Relaxed surfaces of CoInGe (Pnma)

Miller indices refer to the conventional cell with roughly a = 8.3 Å, b = 4.3 Å, c = 6.0 Å. A slab's termination, or an adsorbate's site, needn't be the most stable one. Unless it was free, the lattice is the bulk crystal's, which may come from another functional.

A (101) slab (12 Co, 12 Ge and 12 In atoms, net moment 2.5 μB), relaxed in r2SCAN:
36
Lattice="4.1043 0 0 0 10.0036 0 0 0 27.8517" pbc="T T F"
In 1.026 7.133 6.964
Ge 1.026 2.63 7.579
In 3.078 0.265 8.077
Co 3.078 7.655 8.51
Co 3.078 2.873 8.669
Ge 3.078 5.327 8.82
Ge 1.026 8.773 9.391
Co 1.026 1.254 9.598
Co 1.026 6.39 9.847
In 1.026 3.828 10.21
Ge 3.078 1.732 10.825
In 3.078 7.463 11.144
In 1.026 0.046 11.945
Ge 1.026 5.84 12.243
In 3.078 3.75 12.867
Co 3.078 1.135 13.245
Co 3.078 6.338 13.523
Ge 3.078 8.788 13.72
Ge 1.026 2.215 14.131
Co 1.026 4.665 14.328
Co 1.026 9.868 14.607
In 1.026 7.253 14.985
Ge 3.078 5.164 15.609
In 3.078 0.953 15.907
In 1.026 3.54 16.707
Ge 1.026 9.271 17.027
In 3.078 7.175 17.641
Co 3.078 4.613 18.005
Co 3.078 9.749 18.254
Ge 3.078 2.23 18.46
Ge 1.026 5.676 19.031
Co 1.026 8.13 19.183
Co 1.026 3.348 19.342
In 1.026 0.734 19.774
Ge 3.078 8.373 20.273
In 3.078 3.87 20.888

A (100) slab (8 Co, 8 Ge and 8 In atoms, net moment 2.1 μB), relaxed in r2SCAN:
24
Lattice="4.1043 0 0 0 5.9181 0 0 0 28.961" pbc="T T F"
Ge 1.026 1.953 7.084
In 1.026 4.865 7.159
Co 3.078 3.109 7.628
In 3.078 0.994 9.098
Co 1.026 2.767 9.419
Ge 3.078 4.145 9.68
Ge 1.026 1.163 11.179
Co 3.078 5.779 11.509
In 1.026 4.03 11.666
In 3.078 1.867 13.26
Co 1.026 0.126 13.352
Ge 3.078 4.709 13.717
Ge 1.026 1.75 15.244
Co 3.078 3.085 15.609
In 1.026 4.826 15.701
In 3.078 1.071 17.295
Co 1.026 2.82 17.452
Ge 3.078 4.122 17.782
Ge 1.026 1.186 19.281
Co 3.078 5.726 19.542
In 1.026 3.953 19.863
Co 1.026 0.15 21.333
In 3.078 1.905 21.802
Ge 3.078 4.912 21.877

A (201) slab (16 Co, 16 Ge and 16 In atoms, net moment 4.9 μB), relaxed in r2SCAN with the first 24 atoms held:
48
Lattice="4.1043 0 0 0 14.3229 0 0 0 29.4203" pbc="T T F"
Co 3.078 5.639 11.37
Ge 1.026 6.923 11.834
Ge 1.026 0.261 12.175
Ge 3.078 10.218 12.253
Ge 3.078 3.557 12.593
Co 1.026 4.841 13.057
Co 3.078 1.162 13.2
In 3.078 12.846 13.469
In 1.026 9.017 13.835
In 3.078 6.353 13.925
In 1.026 2.524 14.291
Co 1.026 14.208 14.56
Co 3.078 10.529 14.703
Ge 1.026 11.813 15.166
Ge 1.026 5.152 15.507
Ge 3.078 0.786 15.585
Ge 3.078 8.447 15.926
Co 1.026 9.731 16.39
Co 3.078 6.053 16.532
In 3.078 3.414 16.802
In 1.026 13.907 17.168
In 3.078 11.244 17.257
In 1.026 7.414 17.623
Co 1.026 4.775 17.892
In 1.026 14.137 6.788
Co 3.078 0.673 8.188
Ge 1.026 2.053 8.559
Ge 1.026 9.942 8.89
Ge 3.078 12.892 9.184
Co 3.078 10.541 9.829
Co 1.026 14.247 9.828
In 3.078 7.895 10.093
In 1.026 4.39 10.178
In 3.078 1.512 10.606
In 1.026 11.953 10.97
Co 1.026 9.348 11.25
Co 3.078 1.107 18.006
Ge 1.026 2.468 18.599
Ge 1.026 10.02 18.835
Ge 3.078 5.576 18.938
Ge 3.078 13.355 19.226
Co 1.026 0.401 19.678
Co 3.078 10.962 19.818
In 3.078 8.013 20.346
In 3.078 1.416 20.949
In 1.026 12.431 20.967
Co 1.026 9.896 21.14
Ge 3.078 10.058 22.137

A (001) slab (8 Co, 8 Ge and 8 In atoms, net moment 0.7 μB), relaxed in r2SCAN:
24
Lattice="4.1043 0 0 0 8.0653 0 0 0 26.9851" pbc="T T F"
In 1.026 1.104 7.352
Ge 3.078 6.628 8.315
Co 3.078 0.832 9.011
Co 1.026 7.123 9.383
In 3.078 3.283 9.902
Ge 1.026 1.29 10.273
Ge 1.026 5.259 10.79
In 3.078 7.31 11.126
Co 1.026 3.123 11.821
Co 3.078 4.902 12.144
In 1.026 0.79 13.124
Ge 3.078 2.726 13.104
In 1.026 4.823 13.861
Ge 3.078 6.759 13.881
Co 3.078 0.869 14.842
Co 1.026 7.156 15.164
In 3.078 3.278 15.86
Ge 1.026 1.226 16.195
Ge 1.026 5.323 16.712
In 3.078 7.316 17.083
Co 1.026 3.09 17.602
Co 3.078 4.864 17.974
Ge 3.078 2.595 18.67
In 1.026 5.137 19.633
